Relaxed point defects in RbZn4P3 (P4/mmm)

Each is one defect in a periodic cell, named by the atoms that it adds and removes. Nearby atoms may have rearranged, and its site needn't be the most stable one. Unless it was free, the lattice is the bulk crystal's, which may come from another functional.

One P vacancy (P23Rb8Zn32, charge -1), relaxed in r2SCAN:
63
Lattice="-8.0673 -8.0673 0 8.0673 -8.0673 0 0 -8.0673 10.1355" pbc="T T T"
Rb -0.004 -16.136 0.052
P -2.047 -10.077 2.202
P 2.012 -10.092 2.189
P -2.051 -6.061 2.197
P 2.013 -6.045 2.185
P -2.011 -14.16 2.261
P 1.954 -14.204 2.334
P 6.054 -10.051 2.257
P -6.111 -9.999 2.33
Zn -0.01 -10.075 3.441
Zn -0.011 -6.064 3.431
Zn 4.005 -14.169 3.532
Zn -4.035 -14.147 3.494
Zn -6.061 -12.095 3.475
Zn -2.04 -12.104 3.471
Zn 2.003 -12.112 3.479
Zn 6.026 -12.107 3.471
Zn 4.033 -10.065 3.494
Zn -4.062 -10.038 3.531
Zn -2.025 -8.069 3.545
Zn 2.011 -8.07 3.535
Zn -0.051 -18.136 3.61
Zn -0.052 -14.145 3.616
Zn -1.855 -16.143 3.747
Zn 1.797 -16.139 3.871
P 3.962 -8.068 5.038
P -4.035 -12.101 5.064
P -0.003 -12.109 5.063
P 4.032 -12.099 5.064
P 8.066 -12.094 5.063
P -3.966 -8.067 5.089
P -0.001 -8.068 5.063
Zn -1.801 -16.131 6.254
Zn 1.853 -16.129 6.379
Zn 0.052 -18.127 6.509
Zn 0.049 -14.134 6.513
Zn -4.01 -14.162 6.596
Zn 4.031 -14.138 6.628
Zn 6.06 -12.091 6.647
Zn -4.034 -10.054 6.633
Zn 4.06 -10.032 6.599
Zn -2.013 -8.065 6.589
Zn 2.023 -8.066 6.583
Zn -6.031 -12.097 6.656
Zn -2.01 -12.102 6.653
Zn 2.037 -12.095 6.656
Zn 0.009 -10.071 6.694
Zn 0.006 -6.062 6.687
P -1.953 -18.066 7.791
P -1.957 -14.2 7.792
P 2.01 -18.11 7.868
P 2.011 -14.153 7.867
P -6.024 -14.124 7.925
P 6.05 -14.112 7.937
P -2.015 -10.085 7.944
P 2.047 -10.074 7.93
Rb -4.034 -20.158 10.132
Rb 0 -20.168 10.131
Rb -4.035 -16.135 10.132
Rb 0.003 -16.134 10.074
Rb 4.033 -16.135 10.13
Rb -4.033 -12.11 10.131
Rb 0 -12.102 10.132

One Zn vacancy (P24Rb8Zn31, charge -2), relaxed in r2SCAN:
63
Lattice="-8.0673 -8.0673 0 8.0673 -8.0673 0 0 -8.0673 10.1355" pbc="T T T"
Rb 0.002 -16.112 0.033
Rb -4.038 -12.1 0.02
Rb 0.003 -12.125 0.037
Rb 4.039 -12.1 0.02
Rb -4.028 -8.073 0.019
Rb 0 -8.092 -0.001
Rb 4.029 -8.073 0.021
Rb 0 -4.013 0.001
P -2.072 -14.12 2.131
P 2.063 -14.117 2.138
P -6.062 -10.073 2.249
P -2.017 -10.105 2.243
P 2.007 -10.106 2.244
P 6.05 -10.074 2.243
P -1.956 -6.059 2.2
P 1.955 -6.06 2.199
Zn -4.038 -14.131 3.342
Zn 4.036 -14.137 3.338
Zn -1.822 -16.009 3.44
Zn 1.808 -16.006 3.448
Zn -1.839 -12.234 3.45
Zn -0.006 -18.186 3.529
Zn 1.831 -12.235 3.46
Zn -6.051 -12.115 3.499
Zn 6.038 -12.115 3.5
Zn -4.039 -10.088 3.519
Zn -0.005 -10.077 3.53
Zn 4.031 -10.087 3.518
Zn -2.02 -8.074 3.5
Zn 2.01 -8.074 3.499
Zn 0 -6.058 3.537
P -0.005 -16.179 5.104
P -4.038 -16.122 5.06
P 4.033 -16.122 5.06
P -4.038 -12.112 5.062
P -0.005 -12.073 5.104
P 4.034 -12.113 5.062
P -0.002 -8.054 5.092
P -0.003 -4.066 5.092
Zn 0.003 -18.103 6.623
Zn -2.032 -16.132 6.635
Zn 2.037 -16.133 6.635
Zn -4.032 -14.111 6.641
Zn 0.001 -14.123 6.556
Zn 4.037 -14.111 6.641
Zn -6.03 -12.097 6.63
Zn -2.028 -12.093 6.639
Zn 2.033 -12.094 6.639
Zn 6.036 -12.096 6.635
Zn -4.029 -10.081 6.637
Zn 0.004 -10.14 6.625
Zn 4.039 -10.083 6.635
Zn -2.038 -8.067 6.629
Zn 2.045 -8.069 6.627
Zn 0.002 -6.059 6.682
P -2.017 -18.154 7.942
P 2.025 -18.155 7.94
P -6.046 -14.118 7.943
P -2.003 -14.115 7.925
P 2.008 -14.116 7.924
P 6.05 -14.117 7.944
P -2.016 -10.074 7.944
P 2.028 -10.075 7.942

One interstitial P atom (P25Rb8Zn32, charge +1), loosely relaxed in r2SCAN:
65
Lattice="-8.0673 -8.0673 0 8.0673 -8.0673 0 0 -8.0673 10.1355" pbc="T T T"
Rb -3.427 -8.397 0.004
Rb 7.479 -8.385 0.002
Rb 3.952 -8.058 0
P -6.027 -6.764 0
Rb 4.021 -4.053 0.003
Rb -3.901 -3.967 0.002
P 2.018 -14.017 2.073
P -6.063 -10.087 2.145
P -2.078 -14.132 2.205
P 2.007 -10.009 2.202
P -1.961 -6.063 2.211
P 2.02 -6.031 2.169
P -1.984 -10.128 2.341
P 5.991 -10.118 2.341
Zn 2.013 -16.126 3.35
Zn -0.026 -14.125 3.366
Zn 4.066 -14.115 3.388
Zn 2.016 -12.003 3.448
Zn 0.018 -18.168 3.482
Zn -4.075 -14.128 3.5
Zn -6.059 -12.092 3.454
Zn -4.073 -10.113 3.479
Zn -1.996 -8.056 3.549
Zn 2.015 -8.013 3.509
Zn 0.044 -6.067 3.494
Zn -2.049 -16.12 3.554
Zn -2.018 -12.152 3.57
Zn 6.061 -12.148 3.565
Zn 0.038 -10.075 3.557
Zn 3.975 -10.072 3.575
P 0.056 -16.128 4.989
P 3.972 -16.121 4.988
P 0.066 -12.196 5.022
P 3.972 -12.179 5.036
P -4.096 -16.121 5.144
P -4.098 -12.187 5.107
P 0.055 -8.059 5.139
P 0.062 -4.12 5.1
Zn 0.059 -18.131 6.557
Zn -1.99 -16.105 6.579
Zn 2.015 -16.078 6.624
Zn 0.034 -14.124 6.633
Zn 3.98 -14.128 6.633
Zn -2.018 -12.141 6.559
Zn 6.038 -12.135 6.563
Zn -4.073 -10.063 6.573
Zn 0.039 -10.104 6.643
Zn -2.043 -8.043 6.583
Zn 2.02 -12.089 6.683
Zn -6.046 -12 6.681
Zn 4.013 -10.089 6.653
Zn -0.043 -6.047 6.745
Zn -4.02 -14.114 6.766
Zn 2.012 -8.052 6.788
P -1.956 -18.177 7.786
P -2.05 -10.117 7.787
P 2.027 -18.077 7.928
P -1.967 -14.12 7.926
P 5.983 -14.12 7.92
P 2.008 -14.099 7.964
P 2.025 -10.084 7.99
P -6.07 -14.014 8.06
Rb -0.134 -20.103 10.133
Rb 0.087 -16.122 10.131
Rb 0.004 -12.117 10.129

One interstitial P atom (P25Rb8Zn32, charge +3), relaxed in r2SCAN:
65
Lattice="-8.0673 -8.0673 0 8.0673 -8.0673 0 0 -8.0673 10.1355" pbc="T T T"
P -2.071 -14.105 2.14
P 2.063 -14.091 2.145
P -2.016 -6.023 2.115
P 2.005 -6.012 2.116
P -2.075 -10.06 2.178
P 2.054 -10.047 2.184
P -6.211 -10.056 2.31
P 6.214 -10.063 2.314
P -0.002 -16.895 2.565
Zn -0.006 -13.929 3.224
Zn -4.09 -14.024 3.424
Zn 4.082 -14.023 3.424
Zn -1.989 -8.026 3.433
Zn 1.972 -8.012 3.443
Zn -0.005 -6.136 3.378
Zn -6.079 -12.188 3.539
Zn 6.076 -12.2 3.54
Zn -2.065 -12.079 3.452
Zn 2.041 -12.066 3.46
Zn -0.016 -10.09 3.463
Zn -2.24 -15.952 3.615
Zn 2.229 -15.937 3.628
Zn -3.977 -10.003 3.617
Zn 3.949 -9.998 3.627
Zn -0.009 -18.611 4.078
P -0.001 -16.341 4.927
P -0.002 -12.199 4.989
P -4.077 -12.032 5.024
P 4.089 -12.025 5.017
P -0.002 -8.145 5.045
P 4.106 -16.054 5.073
P -4.102 -16.049 5.073
P 0.005 -4.4 5.175
Zn -2.056 -16.105 6.617
Zn 2.057 -16.12 6.609
Zn -4.04 -14.068 6.65
Zn 4.055 -14.081 6.643
Zn 0.005 -14.011 6.647
Zn -2.016 -12.064 6.576
Zn 2.032 -12.077 6.567
Zn -4.016 -10.057 6.648
Zn 0.005 -10.127 6.573
Zn 4.03 -10.063 6.645
Zn 1.995 -8.058 6.647
Zn -6.028 -12.104 6.679
Zn 6.038 -12.098 6.682
Zn -1.982 -8.051 6.65
Zn 0.005 -18.164 6.778
Zn 0.005 -6.188 6.825
P 2.015 -14.108 7.85
P -2.024 -18.109 7.909
P 2.035 -18.121 7.907
P -1.999 -14.095 7.86
P -2.002 -10.083 7.893
P 2.017 -10.097 7.885
P -6 -14.108 7.97
P 6.012 -14.099 7.97
Rb 0.02 -7.977 9.762
Rb 0.005 -20.102 10.114
Rb -4.021 -16.131 10.106
Rb 0.004 -16.105 10.085
Rb 4.024 -16.124 10.102
Rb -4.013 -12.065 10.098
Rb 0.004 -12.09 10.065
Rb 4.013 -12.074 10.097

One interstitial P atom (P25Rb8Zn32, charge -1), loosely relaxed in r2SCAN:
65
Lattice="-8.0673 -8.0673 0 8.0673 -8.0673 0 0 -8.0673 10.1355" pbc="T T T"
Rb 0.018 -8.087 0.026
Rb 4.053 -12.124 0.154
P -2.153 -14.006 1.997
P -5.882 -10.24 2.005
P 1.992 -14.192 2.23
P -1.936 -10.066 2.182
P 6.114 -10.059 2.235
P 1.975 -6.118 2.179
P 2.053 -10.139 2.251
P -2.017 -6.044 2.252
Zn 0.146 -18.331 3.299
Zn 2.195 -16.282 3.306
Zn -2.161 -16.036 3.313
Zn -0.111 -13.998 3.283
Zn -4.064 -14.125 3.437
Zn -5.995 -12.162 3.435
Zn -2.035 -12.093 3.436
Zn -3.964 -10.127 3.441
Zn 4.036 -14.168 3.533
Zn 2.004 -12.156 3.547
Zn 6.091 -12.099 3.545
Zn 4.068 -10.082 3.534
Zn -1.944 -8.084 3.529
Zn 1.988 -8.102 3.524
Zn 0.028 -10.077 3.558
Zn 0.013 -6.105 3.561
P 0.751 -16.893 5.059
P -0.707 -15.417 5.061
P -4.013 -12.124 5.063
P 4.053 -12.123 5.063
P -0.041 -12.029 5.061
P -3.87 -8.137 5.061
P 0.025 -8.088 5.062
P 3.917 -8.047 5.063
P 0.082 -4.149 5.062
Zn 4.034 -14.162 6.59
Zn 2.013 -12.144 6.581
Zn 6.102 -12.088 6.582
Zn 0.033 -10.072 6.561
Zn 4.075 -10.076 6.592
Zn -1.942 -8.073 6.596
Zn 1.993 -8.092 6.599
Zn 0.017 -6.099 6.565
Zn -4.06 -14.114 6.688
Zn -5.989 -12.154 6.688
Zn -2.033 -12.082 6.693
Zn -3.957 -10.117 6.685
Zn 0.152 -18.319 6.831
Zn 2.197 -16.276 6.81
Zn -2.156 -16.027 6.813
Zn -0.109 -13.982 6.825
P -1.945 -18.117 7.89
P -6.086 -14.18 7.945
P 1.991 -14.185 7.89
P 6.055 -14.106 7.869
P -1.928 -10.057 7.941
P 2.06 -10.133 7.873
P 2.194 -18.305 8.12
P -2.146 -14.001 8.126
Rb 4.062 -12.12 9.965
Rb 0.022 -20.187 10.128
Rb -4.013 -16.154 10.125
Rb 4.055 -16.152 10.131
Rb 0.022 -12.121 10.125
Rb 0.019 -8.087 10.094

One interstitial P atom (P25Rb8Zn32, charge -3), loosely relaxed in r2SCAN:
65
Lattice="-8.0673 -8.0673 0 8.0673 -8.0673 0 0 -8.0673 10.1355" pbc="T T T"
Rb 0.031 -16.101 0.019
Rb 0.032 -12.143 0.018
Rb 4.002 -12.132 0.019
Rb -4.063 -8.045 0.024
P -2.009 -10.096 2.028
P 6.049 -10.094 2.026
P -6.054 -10.081 2.238
P 2.015 -10.097 2.241
P -2.026 -6.056 2.247
P 2.008 -6.055 2.241
P -2.015 -14.123 2.253
P 2.008 -14.122 2.458
Zn -0.064 -18.218 3.446
Zn -2.073 -16.205 3.428
Zn 6.101 -12.051 3.432
Zn -2.068 -12.05 3.439
Zn -3.971 -10.152 3.437
Zn 4.094 -10.031 3.444
Zn -1.96 -8.138 3.427
Zn -6.055 -12.098 3.527
Zn -0.058 -10.032 3.453
Zn 2.014 -8.082 3.528
Zn -4.026 -14.123 3.568
Zn -0.016 -6.057 3.571
Zn 2.008 -16.236 3.719
Zn 4.14 -14.13 3.743
Zn 2.015 -12.009 3.724
Zn -0.111 -14.132 3.758
P -0.301 -16.441 5.04
P 4.335 -11.806 5.044
P -3.736 -8.37 5.028
P -4.065 -12.121 5.052
P -0.303 -11.802 5.056
P 0.028 -8.053 5.057
P 4.005 -8.053 5.052
P 0.028 -4.055 5.055
P 2.016 -14.12 5.203
Zn 4.148 -14.107 6.442
Zn 2.013 -16.218 6.48
Zn -4.029 -14.119 6.531
Zn -0.113 -14.1 6.453
Zn 2.017 -12.007 6.474
Zn -0.002 -6.052 6.535
Zn -6.05 -12.093 6.571
Zn -3.984 -10.133 6.643
Zn 4.091 -10.03 6.644
Zn 2.02 -8.077 6.571
Zn -0.056 -18.208 6.653
Zn -2.066 -16.192 6.67
Zn -2.079 -12.043 6.675
Zn 6.105 -12.047 6.672
Zn -0.06 -10.026 6.659
Zn -1.972 -8.124 6.665
P 2.022 -14.108 7.828
P 2.018 -18.158 7.878
P -6.045 -14.121 7.869
P -2.031 -14.122 7.878
P 6.066 -14.123 7.876
P 2.02 -10.08 7.879
P -2.019 -18.154 8.063
P -2.026 -10.082 8.063
Rb 0.021 -16.114 10.107
Rb 4.005 -16.106 10.111
Rb 0.021 -12.125 10.103
Rb 4.007 -12.135 10.108

One interstitial Rb atom (P24Rb9Zn32, charge +1), loosely relaxed in r2SCAN:
65
Lattice="-8.0673 -8.0673 0 8.0673 -8.0673 0 0 -8.0673 10.1355" pbc="T T T"
Rb -6.011 -8.038 0
Rb -3.039 -8.029 0
Rb 3.803 -8.037 0
Rb 0.005 -4.003 0
P -2.064 -14.068 2.234
P -1.989 -10.075 2.231
P 2.011 -10.059 2.212
P 6.013 -10.069 2.228
P -1.978 -5.993 2.241
P 2.012 -6.026 2.227
P 2.009 -14.033 2.292
P -6.061 -10.111 2.296
Zn -0.034 -18.152 3.5
Zn -2.052 -16.108 3.508
Zn 2.01 -16.106 3.548
Zn -4.056 -14.123 3.512
Zn -0.036 -14.128 3.491
Zn 4.058 -14.125 3.493
Zn -6.058 -12.111 3.55
Zn -2.03 -12.073 3.515
Zn 6.051 -12.066 3.517
Zn 2.009 -12.04 3.547
Zn -4.013 -10.088 3.495
Zn 0.011 -10.093 3.499
Zn 4.013 -10.094 3.497
Zn 2.01 -8.05 3.503
Zn -1.995 -8.041 3.505
Zn 0.016 -6.057 3.515
P -0.011 -16.173 5.062
P -4.026 -12.139 5.07
P -0.019 -12.142 5.058
P 4.044 -12.141 5.06
P -4.027 -8.107 5.06
P -0.009 -8.11 5.073
P 4.036 -8.109 5.072
P -0.015 -4.073 5.072
Zn 0.022 -18.152 6.632
Zn -1.99 -16.101 6.626
Zn 2.02 -16.11 6.633
Zn -4.002 -14.125 6.64
Zn 0.022 -14.117 6.62
Zn 4.014 -14.12 6.622
Zn -2.016 -12.066 6.609
Zn 2.014 -12.11 6.577
Zn 6.045 -12.072 6.611
Zn -6.051 -12.036 6.587
Zn -4.052 -10.082 6.633
Zn -0.031 -10.087 6.632
Zn 4.063 -10.083 6.634
Zn -2.039 -8.035 6.629
Zn 2.013 -8.033 6.592
Zn -0.032 -6.056 6.642
P -6.051 -14.032 7.847
P 2.016 -10.114 7.83
P -1.979 -18.143 7.896
P 2.019 -18.122 7.923
P -1.972 -14.057 7.895
P 2.018 -14.089 7.911
P 6.009 -14.065 7.902
P -2.052 -10.071 7.901
Rb -4.041 -20.136 10.133
Rb 0.004 -20.132 10.134
Rb 4.026 -20.132 10.132
Rb 0.26 -16.105 10.133
Rb 7.117 -16.091 10.133

One interstitial Zn atom (P24Rb8Zn33, charge +2), loosely relaxed in r2SCAN:
65
Lattice="-8.0673 -8.0673 0 8.0673 -8.0673 0 0 -8.0673 10.1355" pbc="T T T"
Rb -3.766 -8.336 0.007
Rb 0.042 -4.087 0
Rb -3.774 -3.784 0.001
P -2.046 -14.131 2.189
P 2.023 -14.129 2.221
P -6.058 -10.124 2.187
P 2.01 -10.073 2.187
P -1.992 -6.064 2.19
P 2.018 -6.065 2.174
P -2.024 -10.105 2.287
P 6.045 -10.095 2.287
Zn 0.013 -18.187 3.505
Zn 2.01 -16.23 3.493
Zn -2.039 -16.13 3.522
Zn 4.113 -14.153 3.492
Zn -4.06 -14.144 3.469
Zn -0.072 -14.15 3.474
Zn -6.055 -12.141 3.477
Zn -2.034 -12.139 3.529
Zn 6.054 -12.133 3.523
Zn 2.013 -12.033 3.5
Zn -4.06 -10.126 3.502
Zn 0.011 -10.104 3.504
Zn 4.01 -10.094 3.503
Zn -2.005 -8.069 3.517
Zn 2.012 -8.06 3.477
Zn 0.025 -6.077 3.47
P 0.03 -16.144 5.034
P 0.035 -12.173 5.034
P 3.997 -12.176 5.036
P -4.066 -8.076 5.035
P -4.071 -12.172 5.1
P 0.031 -8.073 5.095
P 4 -8.078 5.096
P 0.033 -4.111 5.098
Zn 0.023 -18.156 6.629
Zn -2 -16.123 6.61
Zn 2.017 -16.12 6.643
Zn -1.998 -12.129 6.602
Zn 6.041 -12.126 6.606
Zn -6.048 -12.026 6.641
Zn -4.051 -10.093 6.627
Zn 0.028 -10.115 6.627
Zn 4.011 -10.113 6.629
Zn 2.021 -8.153 6.634
Zn -2.029 -8.057 6.614
Zn -0.079 -6.076 6.65
Zn -3.957 -14.141 6.652
Zn 0.017 -14.136 6.665
Zn 4.009 -14.136 6.659
Zn 2.017 -12.128 6.666
P -2.015 -18.161 7.842
P -2.013 -10.097 7.842
P 2.02 -18.129 7.945
P -6.051 -14.125 7.906
P -1.993 -14.124 7.945
P 6.022 -14.123 7.944
P 2.013 -14.13 7.954
P 2.02 -10.112 7.952
Rb -0.265 -19.921 10.125
Rb 7.794 -16.402 10.133
Rb 0.045 -16.102 10.134
Rb 3.985 -16.101 10.131
Zn -6.051 -14.149 10.129
Rb 3.988 -12.155 10.134

P in place of one Rb atom (P25Rb7Zn32, charge -2), loosely relaxed in r2SCAN:
64
Lattice="-8.0673 -8.0673 0 8.0673 -8.0673 0 0 -8.0673 10.1355" pbc="T T T"
Rb 0.01 -12.358 0.046
Rb -4.286 -8.053 0.029
P 1.136 -15.047 1.832
P 2.607 -13.503 1.923
P -2.259 -14.136 2.23
P -6.075 -10.317 2.213
P -2.04 -10.111 2.15
P 6.023 -10.11 2.176
P 2.005 -9.962 2.159
P -1.873 -6.069 2.173
P 1.974 -6.097 2.169
Zn -2.078 -12.127 3.434
Zn 6.036 -12.125 3.442
Zn -4.059 -10.148 3.426
Zn -0.017 -10.099 3.412
Zn -2.029 -8.09 3.413
Zn -0.041 -18.257 3.465
Zn 1.896 -16.392 3.53
Zn -2.094 -16.179 3.471
Zn -0.235 -14.258 3.515
Zn -4.161 -14.148 3.536
Zn 4.183 -14.093 3.482
Zn -6.065 -12.23 3.492
Zn 2.032 -11.941 3.498
Zn 4.01 -10.08 3.453
Zn 1.983 -8.048 3.464
Zn 0.031 -6.086 3.514
P 3.916 -16.069 4.91
P 0.045 -12.252 4.913
P -0.044 -8.141 5.032
P -0.131 -16.289 5.119
P -4.047 -12.091 5.053
P 4.076 -12.034 5.068
P 3.989 -8.083 5.095
P -0.026 -4.096 5.09
Zn -2.001 -12.148 6.495
Zn -4.079 -10.067 6.518
Zn -2.034 -8.054 6.543
Zn 1.972 -16.134 6.573
Zn -0.009 -14.179 6.579
Zn -4.04 -14.129 6.612
Zn 3.998 -14.116 6.555
Zn -6.072 -12.093 6.616
Zn 2.002 -12.133 6.554
Zn 0.017 -10.099 6.566
Zn 1.981 -8.094 6.647
Zn -0.068 -18.188 6.735
Zn -2.068 -16.208 6.72
Zn 6.025 -12.09 6.663
Zn 4.042 -10.118 6.677
Zn -0.025 -6.088 6.655
P -2.029 -10.1 7.747
P 2.021 -18.127 7.896
P -6.056 -14.12 7.885
P -2.004 -14.124 7.885
P 2 -14.132 7.878
P 5.994 -14.149 7.869
P 1.988 -10.142 7.882
P -2.06 -18.197 8.059
Rb -3.849 -11.953 9.846
Rb 4.25 -16.162 10.086
Rb 0.004 -16.128 10.118
Rb 3.988 -12.15 10.131
Rb -0.019 -11.901 10.085

P in place of one Zn atom (P25Rb8Zn31, charge +1), relaxed in r2SCAN:
64
Lattice="-8.0673 -8.0673 0 8.0673 -8.0673 0 0 -8.0673 10.1355" pbc="T T T"
Rb 0.001 -16.131 0.004
Rb 0.001 -12.109 0.002
P -6.04 -10.128 2.114
P -2.012 -10.061 2.123
P 2.021 -10.055 2.12
P 6.047 -10.122 2.117
P -2.133 -6.056 2.203
P 2.118 -6.054 2.203
P -1.702 -14.125 2.547
P 1.699 -14.124 2.549
Zn 0.004 -18.278 3.422
Zn -4.028 -10.104 3.387
Zn 4.033 -10.099 3.386
Zn 0.006 -9.959 3.438
Zn -2.05 -16.304 3.534
Zn 2.046 -16.31 3.531
Zn -6.025 -12.108 3.471
Zn 6.017 -12.107 3.469
Zn -2.03 -11.951 3.544
Zn 2.027 -11.945 3.541
Zn -2.053 -8.076 3.47
Zn 2.045 -8.072 3.471
Zn -0.009 -6.049 3.465
Zn -3.977 -14.122 3.635
Zn 3.964 -14.123 3.637
P -0.001 -14.151 3.996
P 0.002 -16.426 4.995
P 0.002 -11.807 5.014
P 0.002 -7.995 5.028
P 0.001 -4.092 5.026
P -4.043 -12.062 5.061
P 4.041 -12.062 5.064
P -4.025 -8.112 5.063
P 4.024 -8.112 5.06
Zn 0.002 -18.318 6.643
Zn -1.946 -16.184 6.588
Zn 1.951 -16.185 6.593
Zn -4.025 -14.119 6.602
Zn 0.008 -14.087 6.605
Zn 4.039 -14.119 6.602
Zn -6.033 -12.103 6.626
Zn 6.041 -12.1 6.623
Zn -1.959 -12.04 6.59
Zn 1.967 -12.04 6.598
Zn 0.001 -9.915 6.639
Zn -2.019 -8.054 6.626
Zn 2.026 -8.053 6.628
Zn 0.01 -6.041 6.607
Zn -4.034 -10.074 6.699
Zn 4.034 -10.073 6.701
P -1.981 -14.117 7.807
P 1.996 -14.118 7.812
P -1.999 -18.158 7.93
P 2.002 -18.163 7.932
P -6.031 -14.113 7.916
P 6.05 -14.112 7.911
P -2.001 -10.07 7.931
P 2.003 -10.065 7.935
Rb -4.016 -16.145 10.08
Rb 0.002 -16.102 10.1
Rb 4.019 -16.131 10.075
Rb -4.017 -12.091 10.075
Rb 0 -12.135 10.096
Rb 4.017 -12.104 10.07

Rb in place of one P atom (P23Rb9Zn32, charge +2), relaxed in r2SCAN:
64
Lattice="-8.0673 -8.0673 0 8.0673 -8.0673 0 0 -8.0673 10.1355" pbc="T T T"
Rb 0.033 -8.037 0.039
Rb 3.999 -8.034 0.049
Rb 0.033 -4.06 0.043
Rb 3.996 -4.06 0.051
Rb 1.989 -14.106 0.961
P -1.783 -14.118 2.242
P 2.01 -10.323 2.246
P -2.024 -10.081 2.231
P 6.043 -10.08 2.229
P -6.059 -9.857 2.243
P 2.019 -6.055 2.205
P -2.249 -6.047 2.235
Zn -0.006 -18.12 3.49
Zn -1.993 -16.134 3.5
Zn -3.979 -14.127 3.468
Zn -6.062 -12.055 3.479
Zn -1.993 -12.102 3.496
Zn 6.015 -12.101 3.496
Zn -4.044 -10.058 3.492
Zn -0.008 -10.121 3.492
Zn 4.027 -10.119 3.494
Zn -2.057 -8.061 3.498
Zn 2.007 -8.128 3.476
Zn -0.063 -6.061 3.451
Zn 2.02 -16.014 3.752
Zn 0.095 -14.127 3.774
Zn 3.911 -14.12 3.752
Zn 2.017 -12.222 3.768
P -4.03 -12.107 5.018
P -0.002 -8.074 5.02
P 4.036 -8.073 5.021
P -0.004 -4.04 5.018
P 0.007 -16.146 5.16
P 4.037 -16.144 5.164
P 0.001 -12.104 5.159
P 4.04 -12.099 5.165
Zn -2.033 -16.107 6.644
Zn -4.035 -14.115 6.613
Zn -6.047 -12.099 6.6
Zn -2.042 -12.126 6.645
Zn 6.078 -12.124 6.649
Zn 2.018 -8.054 6.602
Zn -1.995 -8.042 6.647
Zn 0.004 -6.046 6.61
Zn 0.027 -18.188 6.659
Zn 2.022 -12.077 6.747
Zn -4.05 -10.114 6.662
Zn 4.015 -10.051 6.661
Zn 0.026 -10.049 6.658
Zn 2.024 -16.144 6.756
Zn -0.009 -14.114 6.776
Zn 4.048 -14.114 6.774
P -2.011 -18.145 7.873
P -6.047 -14.11 7.868
P -2.011 -10.089 7.874
P 2.022 -18.198 7.96
P -2.063 -14.117 7.962
P 2.019 -14.11 8.011
P 6.102 -14.119 7.966
P 2.02 -10.028 7.958
Rb -0.282 -19.899 10.012
Rb -3.771 -16.395 10.022
Rb -3.77 -11.832 10.018
Rb -0.28 -8.33 10.018

Rb in place of one P atom (P23Rb9Zn32, charge +4), loosely relaxed in r2SCAN:
64
Lattice="-8.0673 -8.0673 0 8.0673 -8.0673 0 0 -8.0673 10.1355" pbc="T T T"
Rb 0.021 -8.041 0.005
Rb 4.007 -8.036 0.005
Rb 0.023 -4.052 0.005
Rb 4.006 -4.064 0.006
Rb 2.068 -14.108 1.574
P -2.029 -10.094 2.116
P 6.041 -10.084 2.118
P -1.915 -14.122 2.187
P 2.007 -10.2 2.193
P -6.063 -9.963 2.187
P -2.14 -6.055 2.182
P 2.017 -6.045 2.16
Zn -0.057 -18.199 3.414
Zn -2.064 -16.184 3.428
Zn -2.047 -12.061 3.433
Zn 6.072 -12.056 3.419
Zn -4 -10.146 3.408
Zn -0.057 -10.048 3.406
Zn 4.07 -10.044 3.412
Zn -1.991 -8.124 3.412
Zn -0.006 -6.052 3.438
Zn -4.041 -14.114 3.463
Zn -6.062 -12.098 3.451
Zn 2.01 -8.06 3.453
Zn 2.012 -16.611 4.009
Zn -0.463 -14.137 3.978
Zn 4.528 -14.129 4.023
Zn 2.009 -11.614 4.023
P -4.033 -12.097 5.023
P -0.01 -8.077 5.011
P 4.035 -8.081 5.02
P -0.011 -4.04 5.014
P 0.005 -16.13 5.092
P 4.019 -16.131 5.102
P 0.003 -12.138 5.09
P 4.019 -12.125 5.102
Zn -2.053 -16.113 6.647
Zn -4.053 -14.115 6.646
Zn -6.047 -12.106 6.621
Zn -2.054 -12.109 6.641
Zn 6.086 -12.103 6.642
Zn 0.022 -10.037 6.646
Zn -1.974 -8.049 6.647
Zn 2.016 -8.047 6.618
Zn 0.011 -6.043 6.624
Zn 0.02 -18.199 6.652
Zn -4.037 -10.122 6.664
Zn 4.029 -10.032 6.659
Zn 2.018 -16.113 6.795
Zn 0.011 -14.115 6.798
Zn 4.012 -14.118 6.809
Zn 2.022 -12.117 6.8
P 2.022 -18.169 7.931
P -2.006 -18.144 7.868
P -2.044 -14.112 7.933
P 6.074 -14.11 7.93
P -2.001 -10.08 7.867
P 2.022 -10.058 7.928
P -6.058 -14.113 7.954
P 2.008 -14.117 8.047
Rb -0.177 -20.002 9.973
Rb -3.859 -16.316 9.977
Rb -3.858 -11.91 9.971
Rb -0.18 -8.225 9.977
